Relaxed structures: P3221 SiO2(10-10) on I-42d AgInS2(101)

3 cells of SiO2(10-10) on 2 of AgInS2(101), with [1-213] along [11-1]; the film is strained by −0.5% and −4.9% in the plane and +1.2% along its normal. The learned potential PET-MAD placed the film on the substrate, for up to three pairs of terminations. DFT then relaxed up to 6 Å on each side of the interface, with the rest of the substrate held and the rest of the film rigid, and the same atoms of each slab alone.

The interface (20 Ag, 20 In, 90 O, 40 S and 45 Si atoms), relaxed in r2SCAN+rVV10:
215
Lattice="-2.9384 6.3365 0 -8.8153 -6.3365 0 0 0 60.48" pbc="T T F"
S -9.897 1.02 6.628
S -4.02 1.02 6.628
Ag -5.771 -0.435 7.242
Ag -2.833 5.902 7.242
Ag -8.525 -3.975 7.981
Ag -5.586 2.361 7.981
S -7.488 -1.616 8.359
S -4.55 4.72 8.359
In -8.9 0.431 8.767
In -3.024 0.431 8.767
S -7.462 2.314 9.57
S -1.586 2.314 9.57
In -5.876 -2.047 10.215
In -2.938 4.29 10.215
S -10.264 -0.168 10.779
S -4.387 -0.168 10.779
Ag -8.815 -4.565 11.496
Ag -5.877 1.772 11.496
S -7.286 -2.64 12.147
S -4.348 3.696 12.147
Ag -8.815 -0.715 12.798
Ag -2.938 -0.715 12.798
S -7.346 1.238 13.502
S -1.469 1.237 13.502
In -5.877 -3.202 14.099
In -2.938 3.134 14.099
S -10.345 -1.277 14.75
S -4.468 -1.277 14.75
In -8.815 -5.689 15.401
In -5.877 0.647 15.401
S -7.346 -3.792 15.999
S -4.408 2.544 15.999
Ag -8.815 -1.839 16.703
Ag -2.938 -1.839 16.703
S -7.286 0.085 17.354
S -1.409 0.085 17.354
Ag -8.815 2.01 18.005
Ag -2.938 2.01 18.005
S -10.284 -2.374 18.709
S -4.408 -2.374 18.709
In -5.877 -0.477 19.306
In -2.938 5.86 19.306
S -7.406 -4.889 19.957
S -4.468 1.448 19.957
In -8.815 -2.964 20.608
In -5.877 3.373 20.608
S -7.346 -1.067 21.206
S -4.408 5.27 21.206
Ag -8.815 0.886 21.91
Ag -2.938 0.886 21.91
S -7.286 2.811 22.56
S -1.409 2.811 22.56
Ag -5.877 -1.601 23.211
Ag -2.938 4.735 23.211
S -10.284 0.352 23.915
S -4.408 0.352 23.915
In -8.815 -4.088 24.513
In -5.877 2.248 24.513
S -7.406 -2.163 25.164
S -4.468 4.173 25.164
In -8.815 -0.238 25.815
In -2.938 -0.238 25.815
S -7.421 1.76 26.346
S -1.391 1.538 26.486
Ag -3.024 3.263 27.138
Ag -5.888 -2.594 27.23
S -10.134 -1.111 27.652
S -4.491 -0.569 27.82
Ag -5.434 1.883 28.039
Ag -0.497 0.171 28.485
S -7.487 -3.991 28.838
S -4.563 4.09 28.965
In -8.357 -1.767 29.232
S -7.12 0.307 29.641
In -4.668 -0.447 30.409
In -3.064 3.432 30.688
In -8.994 1.615 30.753
S -2.508 0.976 30.937
S -4.318 -2.896 31.139
S -10.021 -1.1 31.066
O -7.396 -4.677 32.261
O -5.365 -0.164 32.292
O -3.513 3.569 32.614
O -9.418 -3.142 33.029
O -2.559 -1.038 33.032
O -7.518 1.266 32.982
Si -9.274 -1.556 33.064
Si -2.346 0.553 33.102
Si -7.238 2.849 33.207
O -7.717 -1.191 33.278
Si -6.555 -0.032 33.316
Si -8.468 -4.413 33.385
O -0.809 0.78 33.543
Si -4.617 4.057 33.621
O -5.793 2.97 33.906
O -5.469 -2.911 34.149
O -3.422 1.175 34.132
O -10.26 -0.901 34.164
O -7.763 -4.124 34.818
O -5.87 0.138 34.784
O -3.877 4.468 34.993
Si -6.32 -3.627 35.342
Si -4.392 0.575 35.307
Si -2.357 4.853 35.387
O -10.414 -2.793 35.939
O -3.622 -0.708 35.922
O -8.445 1.444 35.925
O -6.49 -2.537 36.508
O -4.546 1.672 36.483
O -11.31 -0.381 36.551
O -8.378 -0.861 37.148
O -1.53 1.243 37.149
O -6.424 3.36 37.164
Si -3.319 -1.393 37.346
Si -8.21 0.722 37.348
Si -1.354 2.824 37.355
Si -7.542 -2.145 37.659
Si -0.686 -0.033 37.659
Si -5.583 2.079 37.659
O -8.664 -3.277 37.883
O -1.807 -1.165 37.883
O -6.705 0.947 37.883
O -4.382 -0.861 38.44
O -9.279 1.251 38.44
O -2.423 3.364 38.44
O -8.72 -6.112 39.041
O -6.761 -1.888 39.041
O -4.802 2.336 39.041
Si -5.302 -1.49 39.607
Si -10.199 0.622 39.607
Si -3.343 2.734 39.607
O -4.566 -2.801 40.197
O -9.464 -0.689 40.197
O -2.607 1.423 40.197
O -7.444 -4.65 40.798
O -5.485 -0.426 40.798
O -3.526 3.798 40.798
O -9.346 -2.973 41.416
O -2.489 -0.861 41.416
O -7.387 1.251 41.416
Si -9.192 -1.391 41.618
Si -2.336 0.721 41.618
Si -7.233 2.833 41.618
Si -8.522 -4.258 41.932
Si -6.563 -0.033 41.932
Si -4.604 4.191 41.932
O -7.684 -1.165 42.156
O -0.828 0.947 42.156
O -5.725 3.059 42.156
O -5.362 -2.973 42.713
O -10.259 -0.861 42.713
O -3.403 1.251 42.713
O -7.74 -4 43.314
O -5.781 0.224 43.314
O -3.822 4.448 43.314
Si -6.281 -3.602 43.88
Si -4.322 0.622 43.88
Si -2.363 4.846 43.88
O -10.443 -2.801 44.469
O -3.587 -0.689 44.469
O -8.484 1.423 44.469
O -6.464 -2.538 45.071
O -11.362 -0.426 45.071
O -4.505 1.686 45.071
O -8.366 -0.861 45.689
O -1.51 1.251 45.689
O -6.407 3.363 45.689
Si -3.315 -1.391 45.891
Si -8.213 0.721 45.891
Si -1.356 2.833 45.891
Si -7.542 -2.145 46.205
Si -0.686 -0.033 46.205
Si -5.583 2.079 46.205
O -8.664 -3.277 46.428
O -1.807 -1.165 46.428
O -6.705 0.947 46.428
O -4.382 -0.861 46.985
O -9.279 1.251 46.985
O -2.423 3.364 46.985
O -8.72 -6.116 47.588
O -6.761 -1.892 47.588
O -4.802 2.333 47.588
Si -5.312 -1.465 48.153
Si -10.209 0.647 48.153
Si -3.353 2.759 48.153
O -4.565 -2.759 48.775
O -9.463 -0.647 48.775
O -2.606 1.465 48.775
O -7.48 -4.599 49.321
O -5.521 -0.374 49.321
O -3.562 3.85 49.321
O -9.401 -2.937 50.041
O -2.545 -0.825 50.041
O -7.442 1.287 50.041
Si -9.205 -1.35 50.194
Si -2.348 0.762 50.194
Si -7.246 2.875 50.194
Si -8.533 -4.226 50.481
Si -6.574 -0.001 50.481
Si -4.615 4.223 50.481
O -7.688 -1.142 50.727
O -0.832 0.97 50.727
O -5.729 3.082 50.727
O -5.385 -2.911 51.277
O -10.282 -0.799 51.277
O -3.426 1.313 51.277
O -7.72 -3.961 51.852
O -5.761 0.263 51.852
O -3.802 4.488 51.852
Si -6.283 -3.571 52.456
Si -4.324 0.654 52.456
Si -2.365 4.878 52.456
O -5.806 -3.841 53.856
O -10.704 -1.729 53.856
O -3.847 0.384 53.856

The strained slab of P3221 SiO2(10-10) alone (90 O and 45 Si atoms), relaxed in r2SCAN+rVV10:
135
Lattice="-2.9384 6.3365 0 -8.8153 -6.3365 0 0 0 35.84" pbc="T T F"
O -7.279 -4.973 7.178
O -5.318 -0.746 7.178
O -3.364 3.474 7.179
O -8.445 -2.359 7.287
O -1.593 -0.248 7.285
O -6.489 1.867 7.285
Si -8.146 -3.92 7.902
Si -6.185 0.307 7.902
Si -4.228 4.529 7.904
Si -8.894 -1.048 8.038
Si -2.04 1.063 8.036
Si -6.938 3.177 8.037
O -9.741 -4.222 8.221
O -7.78 0.003 8.225
O -5.823 4.227 8.229
O -5.157 -3.062 9.082
O -10.05 -0.95 9.084
O -3.194 1.162 9.085
O -7.668 -3.606 9.462
O -5.706 0.622 9.461
O -3.747 4.846 9.461
Si -6.244 -3.549 10.187
Si -4.284 0.676 10.188
Si -2.324 4.901 10.188
O -3.69 -0.693 10.79
O -8.586 1.42 10.79
O -1.73 3.532 10.79
O -6.413 -2.495 11.402
O -11.309 -0.383 11.403
O -4.453 1.729 11.403
O -8.377 -0.86 11.988
O -1.52 1.252 11.987
O -6.418 3.365 11.987
Si -3.329 -1.386 12.193
Si -8.226 0.726 12.193
Si -1.37 2.838 12.193
Si -7.544 -2.138 12.509
Si -0.688 -0.026 12.509
Si -5.585 2.086 12.509
O -8.666 -3.27 12.733
O -1.809 -1.158 12.733
O -6.707 0.955 12.733
O -4.384 -0.854 13.29
O -9.281 1.259 13.29
O -2.425 3.371 13.29
O -8.722 -6.105 13.891
O -6.763 -1.881 13.891
O -4.804 2.343 13.891
Si -5.304 -1.483 14.457
Si -10.201 0.629 14.457
Si -3.345 2.742 14.457
O -4.568 -2.794 15.046
O -9.466 -0.682 15.046
O -2.609 1.43 15.046
O -7.446 -4.643 15.648
O -5.487 -0.419 15.648
O -3.528 3.806 15.648
O -9.348 -2.966 16.266
O -2.492 -0.854 16.266
O -7.389 1.259 16.266
Si -9.194 -1.384 16.468
Si -2.338 0.728 16.468
Si -7.235 2.841 16.468
Si -8.524 -4.25 16.782
Si -6.565 -0.026 16.782
Si -4.606 4.198 16.782
O -7.686 -1.158 17.005
O -0.83 0.955 17.005
O -5.727 3.067 17.005
O -5.364 -2.966 17.562
O -10.261 -0.854 17.562
O -3.405 1.259 17.562
O -7.742 -3.993 18.163
O -5.783 0.231 18.163
O -3.824 4.456 18.163
Si -6.283 -3.595 18.729
Si -4.324 0.629 18.729
Si -2.365 4.854 18.729
O -10.445 -2.794 19.319
O -3.589 -0.682 19.319
O -8.486 1.43 19.319
O -6.467 -2.531 19.92
O -11.364 -0.419 19.92
O -4.508 1.694 19.92
O -8.368 -0.854 20.538
O -1.512 1.259 20.538
O -6.409 3.371 20.538
Si -3.317 -1.384 20.74
Si -8.215 0.729 20.74
Si -1.358 2.841 20.74
Si -7.544 -2.138 21.054
Si -0.688 -0.026 21.054
Si -5.585 2.086 21.054
O -8.666 -3.27 21.278
O -1.809 -1.158 21.278
O -6.707 0.955 21.278
O -4.384 -0.854 21.835
O -9.281 1.259 21.835
O -2.425 3.371 21.835
O -8.722 -6.109 22.438
O -6.763 -1.884 22.438
O -4.804 2.34 22.438
Si -5.314 -1.458 23.002
Si -10.211 0.654 23.002
Si -3.355 2.766 23.002
O -4.568 -2.752 23.624
O -9.465 -0.64 23.624
O -2.609 1.472 23.624
O -7.482 -4.591 24.171
O -5.523 -0.367 24.171
O -3.564 3.857 24.171
O -9.403 -2.93 24.891
O -2.547 -0.818 24.891
O -7.444 1.294 24.891
Si -9.207 -1.342 25.044
Si -2.351 0.77 25.044
Si -7.248 2.882 25.044
Si -8.535 -4.218 25.33
Si -6.576 0.006 25.33
Si -4.617 4.23 25.33
O -7.69 -1.135 25.576
O -0.834 0.977 25.576
O -5.731 3.089 25.576
O -5.387 -2.904 26.127
O -10.284 -0.792 26.127
O -3.428 1.32 26.127
O -7.722 -3.954 26.702
O -5.763 0.271 26.702
O -3.804 4.495 26.702
Si -6.285 -3.563 27.305
Si -4.326 0.661 27.305
Si -2.367 4.885 27.305
O -5.809 -3.833 28.706
O -10.706 -1.721 28.706
O -3.85 0.391 28.706

The interface (20 Ag, 20 In, 90 O, 40 S and 45 Si atoms), relaxed in r2SCAN+rVV10:
215
Lattice="-2.9384 6.3365 0 -8.8153 -6.3365 0 0 0 60.48" pbc="T T F"
S -9.897 1.02 7.141
S -4.02 1.02 7.141
Ag -5.771 -0.435 7.755
Ag -2.833 5.902 7.755
Ag -8.525 -3.975 8.493
Ag -5.586 2.361 8.493
S -7.488 -1.616 8.872
S -4.55 4.72 8.872
In -8.9 0.431 9.28
In -3.024 0.431 9.28
S -7.462 2.314 10.082
S -1.586 2.314 10.082
In -5.876 -2.047 10.728
In -2.938 4.29 10.728
S -10.264 -0.168 11.292
S -4.387 -0.168 11.292
Ag -8.815 -4.565 12.009
Ag -5.877 1.772 12.009
S -7.286 -2.64 12.66
S -4.348 3.696 12.66
Ag -8.815 -0.715 13.311
Ag -2.938 -0.715 13.311
S -7.346 1.238 14.015
S -1.469 1.237 14.015
In -5.877 -3.202 14.612
In -2.938 3.134 14.612
S -10.345 -1.277 15.263
S -4.468 -1.277 15.263
In -8.815 -5.689 15.914
In -5.877 0.647 15.914
S -7.346 -3.792 16.512
S -4.408 2.544 16.512
Ag -8.815 -1.839 17.216
Ag -2.938 -1.839 17.216
S -7.286 0.085 17.867
S -1.409 0.085 17.867
Ag -8.815 2.01 18.517
Ag -2.938 2.01 18.517
S -10.284 -2.374 19.221
S -4.408 -2.374 19.221
In -5.877 -0.477 19.819
In -2.938 5.86 19.819
S -7.406 -4.889 20.47
S -4.468 1.448 20.47
In -8.815 -2.964 21.121
In -5.877 3.373 21.121
S -7.346 -1.067 21.718
S -4.408 5.27 21.718
Ag -8.815 0.886 22.422
Ag -2.938 0.886 22.422
S -7.286 2.811 23.073
S -1.409 2.811 23.073
Ag -5.877 -1.601 23.724
Ag -2.938 4.735 23.724
S -10.284 0.352 24.428
S -4.408 0.352 24.428
In -8.815 -4.088 25.026
In -5.877 2.248 25.026
S -7.406 -2.163 25.677
S -4.468 4.173 25.677
In -8.815 -0.238 26.328
In -2.938 -0.238 26.328
S -7.278 1.617 26.934
S -1.411 1.576 26.952
Ag -2.589 3.745 27.283
Ag -5.685 -2.663 27.537
S -10.195 -0.698 28.305
S -4.274 -0.738 28.411
Ag -9.022 -5.381 29.148
Ag -5.884 1.213 29.074
S -7.498 -3.329 29.224
S -4.143 3.09 29.304
In -8.5 -1.286 30.11
In -2.913 -1.756 30.209
S -7.598 0.828 30.854
S -1.682 0.458 31.189
In -2.806 2.685 31.333
In -6.53 -3.956 31.416
S -10.171 -1.753 31.985
S -4.331 -2.513 32.052
O -7.242 -2.014 32.094
O -4.314 3.256 32.543
O -7.999 -4.871 32.606
Si -0.571 0.893 33.067
Si -8.327 -1.754 33.229
Si -5.685 3.001 33.281
O -1.595 1.935 33.825
O -8.51 -0.294 33.923
O -0.578 -0.397 34.029
O -5.664 1.55 34.05
O -7.993 -2.74 34.476
O -5.922 4.006 34.507
O -8.788 2.067 34.971
O -10.673 -2.123 35.059
O -3.824 -0.018 35.079
Si -2.005 2.626 35.246
Si -8.918 0.486 35.278
Si -6.719 -2.985 35.443
O -5.613 -1.809 35.392
Si -4.012 -1.564 35.447
Si -4.714 1.289 35.355
Si -2.754 5.509 35.385
O -3.572 2.415 35.583
O -10.458 0.288 35.762
O -9.825 -4.148 36.45
O -7.937 0.067 36.494
O -3.793 5.252 36.577
O -5.566 1.157 36.719
O -7.369 -3.13 36.91
O -3.425 -1.935 36.897
Si -8.829 -3.462 37.54
Si -6.908 0.76 37.53
Si -2.094 -1.347 37.577
O -9.503 -2.119 38.15
O -2.539 0.081 38.161
O -7.556 2.094 38.164
O -8.548 -4.468 38.757
O -6.589 -0.244 38.757
O -4.63 3.981 38.757
O -4.687 -1.921 39.375
O -9.584 0.191 39.375
O -2.728 2.303 39.375
Si -9.738 -1.391 39.577
Si -2.882 0.721 39.577
Si -7.779 2.834 39.577
Si -7.47 -4.861 39.891
Si -5.511 -0.636 39.891
Si -3.552 3.588 39.891
O -6.349 -3.729 40.114
O -4.39 0.495 40.114
O -2.431 4.72 40.114
O -8.671 -1.921 40.671
O -1.815 0.191 40.671
O -6.712 2.303 40.671
O -8.252 -5.118 41.273
O -6.293 -0.894 41.273
O -4.334 3.331 41.273
Si -7.752 -1.292 41.838
Si -0.895 0.82 41.838
Si -5.793 2.933 41.838
O -3.59 -2.093 42.428
O -8.487 0.019 42.428
O -1.631 2.132 42.428
O -7.568 -2.356 43.029
O -0.712 -0.244 43.029
O -5.609 1.868 43.029
O -5.667 -4.033 43.648
O -10.564 -1.921 43.648
O -3.708 0.191 43.648
Si -3.861 -1.391 43.849
Si -8.759 0.721 43.849
Si -1.902 2.834 43.849
Si -6.491 -2.748 44.163
Si -11.388 -0.636 44.163
Si -4.532 1.476 44.163
O -5.369 -1.617 44.387
O -10.267 0.495 44.387
O -3.41 2.607 44.387
O -9.651 -4.033 44.944
O -2.794 -1.921 44.944
O -7.692 0.191 44.944
O -7.272 -3.006 45.545
O -5.313 1.219 45.545
O -3.354 5.443 45.545
Si -8.731 -3.404 46.111
Si -1.875 -1.292 46.111
Si -6.772 0.82 46.111
O -9.467 -2.093 46.7
O -2.61 0.019 46.7
O -7.508 2.132 46.7
O -8.548 -4.468 47.302
O -6.589 -0.244 47.302
O -4.63 3.981 47.302
O -4.687 -1.921 47.92
O -9.584 0.191 47.92
O -2.728 2.303 47.92
Si -9.738 -1.391 48.122
Si -2.882 0.721 48.122
Si -7.779 2.834 48.122
Si -7.476 -4.851 48.437
Si -5.517 -0.626 48.437
Si -3.558 3.598 48.437
O -6.343 -3.728 48.678
O -4.384 0.496 48.678
O -2.425 4.72 48.678
O -8.658 -1.99 49.181
O -1.802 0.122 49.181
O -6.699 2.234 49.181
O -8.31 -5.037 49.801
O -6.351 -0.813 49.801
O -4.392 3.411 49.801
Si -7.754 -1.375 50.373
Si -0.897 0.738 50.373
Si -5.795 2.85 50.373
O -3.814 -2.423 51.109
O -8.711 -0.311 51.109
O -1.855 1.801 51.109
O -7.294 -2.519 51.447
O -5.335 1.705 51.447
O -3.376 5.929 51.447
O -10.612 -2.306 52.301
O -3.755 -0.193 52.301
O -8.653 1.919 52.301
Si -6.109 -2.924 52.395
Si -11.007 -0.812 52.395
Si -4.15 1.3 52.395
Si -3.584 -1.789 52.655
Si -8.481 0.323 52.655
Si -1.625 2.435 52.655
O -5.136 -2.059 53.265
O -10.034 0.053 53.265
O -3.177 2.165 53.265
O -9.17 -4.387 53.355
O -7.211 -0.163 53.355
O -5.252 4.061 53.355

The strained slab of P3221 SiO2(10-10) alone (90 O and 45 Si atoms), relaxed in r2SCAN+rVV10:
135
Lattice="-2.9384 6.3365 0 -8.8153 -6.3365 0 0 0 34.56" pbc="T T F"
O -6.779 -1.178 6.685
O -4.865 3.064 6.655
O -8.562 -5.282 6.801
Si -7.595 -1.193 7.948
Si -5.649 3.043 7.938
Si -0.668 0.971 7.988
O -3.608 -2.111 8.555
O -8.496 -0.005 8.552
O -1.647 2.114 8.554
O -7.582 -2.348 9.09
O -0.714 -0.225 9.084
O -5.609 1.886 9.076
O -5.648 -4.03 9.787
O -10.547 -1.917 9.791
O -3.694 0.195 9.792
Si -3.891 -1.389 9.964
Si -8.783 0.721 9.958
Si -1.93 2.836 9.966
Si -6.516 -2.749 10.238
Si -11.41 -0.634 10.241
Si -4.558 1.48 10.236
O -5.426 -1.577 10.445
O -10.318 0.536 10.447
O -3.464 2.649 10.449
O -9.709 -4.058 11.079
O -2.859 -1.946 11.081
O -7.754 0.165 11.08
O -7.314 -3.007 11.611
O -5.362 1.225 11.605
O -3.401 5.446 11.608
Si -8.755 -3.412 12.214
Si -1.903 -1.3 12.214
Si -6.8 0.812 12.213
O -9.476 -2.095 12.808
O -2.621 0.018 12.808
O -7.519 2.13 12.809
O -8.537 -4.464 13.41
O -6.578 -0.24 13.41
O -4.619 3.985 13.41
O -4.676 -1.917 14.028
O -9.574 0.195 14.028
O -2.717 2.307 14.028
Si -9.727 -1.387 14.23
Si -2.871 0.725 14.23
Si -7.768 2.838 14.23
Si -7.459 -4.856 14.544
Si -5.5 -0.632 14.544
Si -3.541 3.592 14.544
O -6.338 -3.725 14.767
O -4.379 0.499 14.767
O -2.42 4.724 14.767
O -8.661 -1.917 15.324
O -1.804 0.195 15.324
O -6.702 2.307 15.324
O -8.241 -5.114 15.926
O -6.282 -0.89 15.926
O -4.323 3.335 15.926
Si -7.741 -1.288 16.491
Si -0.884 0.824 16.491
Si -5.782 2.937 16.491
O -3.579 -2.089 17.081
O -8.476 0.024 17.081
O -1.62 2.136 17.081
O -7.558 -2.352 17.683
O -0.701 -0.24 17.683
O -5.598 1.872 17.683
O -5.656 -4.029 18.301
O -10.553 -1.917 18.301
O -3.697 0.195 18.301
Si -3.85 -1.387 18.502
Si -8.748 0.725 18.502
Si -1.891 2.838 18.502
Si -6.48 -2.744 18.816
Si -11.377 -0.632 18.816
Si -4.521 1.48 18.816
O -5.358 -1.613 19.04
O -10.256 0.499 19.04
O -3.399 2.612 19.04
O -9.64 -4.029 19.597
O -2.784 -1.917 19.597
O -7.681 0.195 19.597
O -7.261 -3.002 20.198
O -5.302 1.223 20.198
O -3.344 5.447 20.198
Si -8.72 -3.4 20.764
Si -1.864 -1.288 20.764
Si -6.761 0.824 20.764
O -9.456 -2.089 21.354
O -2.599 0.024 21.354
O -7.497 2.136 21.354
O -8.537 -4.464 21.955
O -6.578 -0.24 21.955
O -4.619 3.985 21.955
O -4.676 -1.917 22.573
O -9.574 0.195 22.573
O -2.717 2.307 22.573
Si -9.727 -1.387 22.775
Si -2.871 0.725 22.775
Si -7.768 2.838 22.775
Si -7.465 -4.846 23.09
Si -5.506 -0.622 23.09
Si -3.547 3.602 23.09
O -6.332 -3.724 23.331
O -4.373 0.5 23.331
O -2.414 4.724 23.331
O -8.647 -1.986 23.834
O -1.791 0.126 23.834
O -6.688 2.238 23.834
O -8.299 -5.033 24.454
O -6.34 -0.809 24.454
O -4.381 3.416 24.454
Si -7.743 -1.371 25.026
Si -0.887 0.742 25.026
Si -5.784 2.854 25.026
O -3.803 -2.419 25.762
O -8.701 -0.307 25.762
O -1.844 1.805 25.762
O -7.283 -2.515 26.1
O -5.324 1.709 26.1
O -3.365 5.933 26.1
Si -6.099 -2.92 27.048
O -10.601 -2.301 26.954
Si -10.996 -0.808 27.048
O -3.745 -0.189 26.954
Si -4.14 1.304 27.048
O -8.642 1.923 26.954
Si -3.573 -1.785 27.308
Si -8.47 0.327 27.308
Si -1.614 2.439 27.308
O -5.125 -2.055 27.918
O -10.023 0.057 27.918
O -3.166 2.169 27.918
O -9.159 -4.383 28.008
O -7.2 -0.159 28.008
O -5.241 4.065 28.008

The interface (20 Ag, 20 In, 90 O, 40 S and 45 Si atoms), relaxed in r2SCAN+rVV10:
215
Lattice="-2.9384 6.3365 0 -8.8153 -6.3365 0 0 0 60.48" pbc="T T F"
S -7.472 -1.497 6.64
S -4.534 4.84 6.64
S -7.342 2.443 7.545
S -1.465 2.443 7.545
In -8.438 0.31 7.842
In -2.561 0.31 7.842
In -5.867 -2.103 8.358
In -2.928 4.234 8.358
S -10.443 -0.097 9.152
S -4.566 -0.097 9.152
Ag -9.017 -4.383 9.662
Ag -6.078 1.953 9.662
S -7.253 -2.657 10.373
S -4.314 3.679 10.373
Ag -8.795 -0.746 10.992
Ag -2.919 -0.746 10.992
S -7.346 1.238 11.744
S -1.469 1.237 11.744
In -5.877 -3.202 12.342
In -2.938 3.134 12.342
S -10.345 -1.277 12.993
S -4.468 -1.277 12.993
In -8.815 -5.689 13.644
In -5.877 0.647 13.644
S -7.346 -3.792 14.241
S -4.408 2.544 14.241
Ag -8.815 -1.839 14.945
Ag -2.938 -1.839 14.945
S -7.286 0.085 15.596
S -1.409 0.085 15.596
Ag -8.815 2.01 16.247
Ag -2.938 2.01 16.247
S -10.284 -2.374 16.951
S -4.408 -2.374 16.951
In -5.877 -0.477 17.549
In -2.938 5.86 17.549
S -7.406 -4.889 18.2
S -4.468 1.448 18.2
In -8.815 -2.964 18.85
In -5.877 3.373 18.85
S -7.346 -1.067 19.448
S -4.408 5.27 19.448
Ag -8.815 0.886 20.152
Ag -2.938 0.886 20.152
S -7.286 2.811 20.803
S -1.409 2.811 20.803
Ag -5.877 -1.601 21.454
Ag -2.938 4.735 21.454
S -10.284 0.352 22.158
S -4.408 0.352 22.158
In -8.815 -4.088 22.756
In -5.877 2.248 22.756
S -7.406 -2.163 23.406
S -4.468 4.173 23.406
In -8.815 -0.238 24.057
In -2.938 -0.238 24.057
S -7.346 1.658 24.655
S -1.469 1.659 24.655
Ag -5.877 -2.725 25.359
Ag -2.938 3.611 25.359
S -10.224 -0.801 26.01
S -4.348 -0.801 26.01
Ag -8.552 -5.001 26.523
Ag -5.826 1.13 26.611
S -4.502 3.162 27.351
S -7.213 -3.158 27.531
In -8.686 -1.187 27.925
In -3.052 -1.31 28.049
S -1.565 0.649 28.266
S -7.272 0.71 28.683
In -2.794 2.631 29.032
In -5.697 -3.718 29.5
S -10.259 -1.819 29.723
S -4.658 -1.539 29.948
Ag -0.55 -0.024 30.386
Ag -8.681 -3.344 30.829
S -10.042 1.1 31.043
Ag -7.054 -0.036 31.074
Ag -5.579 4.011 31.092
S -3.81 2.212 31.271
O -1.843 -0.26 32.218
O -8.041 -1.63 32.305
O -6.957 2.127 32.264
Si -10.012 1.217 33.175
Si -3.342 3.041 33.161
O -2.844 4.577 33.191
O -5.101 0.497 33.28
Si -0.826 -0.415 33.404
O -6.742 -3.591 33.488
Si -6.015 1.881 33.48
O -8.566 -5.549 33.661
Si -7.637 -2.256 33.687
O -4.826 2.971 33.9
O -4.012 -1.754 34.093
O -8.96 0.346 34.07
O -2.25 2.275 34.111
Si -5.181 -0.664 34.334
O -6.61 -1.284 34.57
O -8.806 -2.697 34.731
O -1.617 -0.624 34.878
O -6.704 1.51 34.95
Si -10.159 -3.359 35.27
Si -2.975 -1.329 35.253
Si -8.158 0.918 35.352
O -4.198 -0.119 35.83
O -6.083 -4.21 35.972
O -2.198 4.175 35.951
O -8.021 -0.187 36.535
O -1.108 1.888 36.46
O -6.013 4.022 36.498
O -4.194 2.262 37.124
O -6.097 -1.928 37.219
O -11.025 0.169 37.179
Si -4.357 0.687 37.338
Si -2.379 4.924 37.342
Si -6.309 -3.511 37.373
Si -8.928 -4.88 37.657
Si -6.969 -0.656 37.657
Si -5.01 3.568 37.657
O -7.807 -3.749 37.881
O -5.848 0.475 37.881
O -3.889 4.7 37.881
O -10.13 -1.941 38.438
O -3.273 0.171 38.438
O -8.171 2.283 38.438
O -7.751 -0.913 39.039
O -0.895 1.199 39.039
O -5.792 3.311 39.039
Si -9.21 -1.312 39.605
Si -2.353 0.8 39.605
Si -7.251 2.913 39.605
O -5.048 -2.112 40.194
O -9.945 0 40.194
O -3.089 2.112 40.194
O -9.027 -2.376 40.796
O -2.17 -0.264 40.796
O -7.068 1.848 40.796
O -7.125 -4.053 41.414
O -5.166 0.171 41.414
O -3.207 4.396 41.414
Si -5.319 -1.411 41.616
Si -10.217 0.701 41.616
Si -3.36 2.814 41.616
Si -7.949 -2.768 41.93
Si -1.093 -0.656 41.93
Si -5.99 1.456 41.93
O -8.786 -5.861 42.153
O -6.827 -1.637 42.153
O -4.868 2.588 42.153
O -4.253 -1.941 42.71
O -9.15 0.171 42.71
O -2.294 2.283 42.71
O -8.73 -3.026 43.312
O -1.874 -0.913 43.312
O -6.771 1.199 43.312
Si -3.333 -1.312 43.878
Si -8.23 0.8 43.878
Si -1.374 2.913 43.878
O -6.027 -4.225 44.467
O -4.068 0 44.467
O -2.109 4.224 44.467
O -8.047 -0.264 45.069
O -1.191 1.848 45.069
O -6.088 3.961 45.069
O -6.145 -1.941 45.687
O -11.043 0.171 45.687
O -4.186 2.284 45.687
Si -6.299 -3.523 45.888
Si -4.34 0.701 45.888
Si -2.381 4.926 45.888
Si -8.928 -4.88 46.202
Si -6.969 -0.656 46.202
Si -5.01 3.568 46.202
O -7.807 -3.749 46.426
O -5.848 0.475 46.426
O -3.889 4.7 46.426
O -10.13 -1.941 46.983
O -3.273 0.171 46.983
O -8.171 2.283 46.983
O -7.751 -0.91 47.586
O -0.894 1.202 47.586
O -5.792 3.314 47.586
Si -9.2 -1.336 48.15
Si -2.344 0.776 48.15
Si -7.241 2.888 48.15
O -5.049 -2.154 48.772
O -9.946 -0.042 48.772
O -3.09 2.07 48.772
O -8.991 -2.427 49.319
O -2.134 -0.315 49.319
O -7.032 1.797 49.319
O -7.069 -4.089 50.039
O -5.11 0.135 50.039
O -3.151 4.36 50.039
Si -5.307 -1.452 50.192
Si -10.204 0.66 50.192
Si -3.348 2.772 50.192
Si -7.938 -2.801 50.478
Si -1.082 -0.688 50.478
Si -5.979 1.424 50.478
O -8.782 -5.883 50.724
O -6.823 -1.659 50.724
O -4.865 2.565 50.724
O -4.229 -2.002 51.275
O -9.127 0.11 51.275
O -2.27 2.222 51.275
O -8.75 -3.065 51.85
O -1.894 -0.953 51.85
O -6.791 1.159 51.85
Si -3.331 -1.343 52.453
Si -8.228 0.769 52.453
Si -1.372 2.881 52.453
O -3.808 -1.073 53.854
O -8.705 1.039 53.854
O -1.849 3.151 53.854
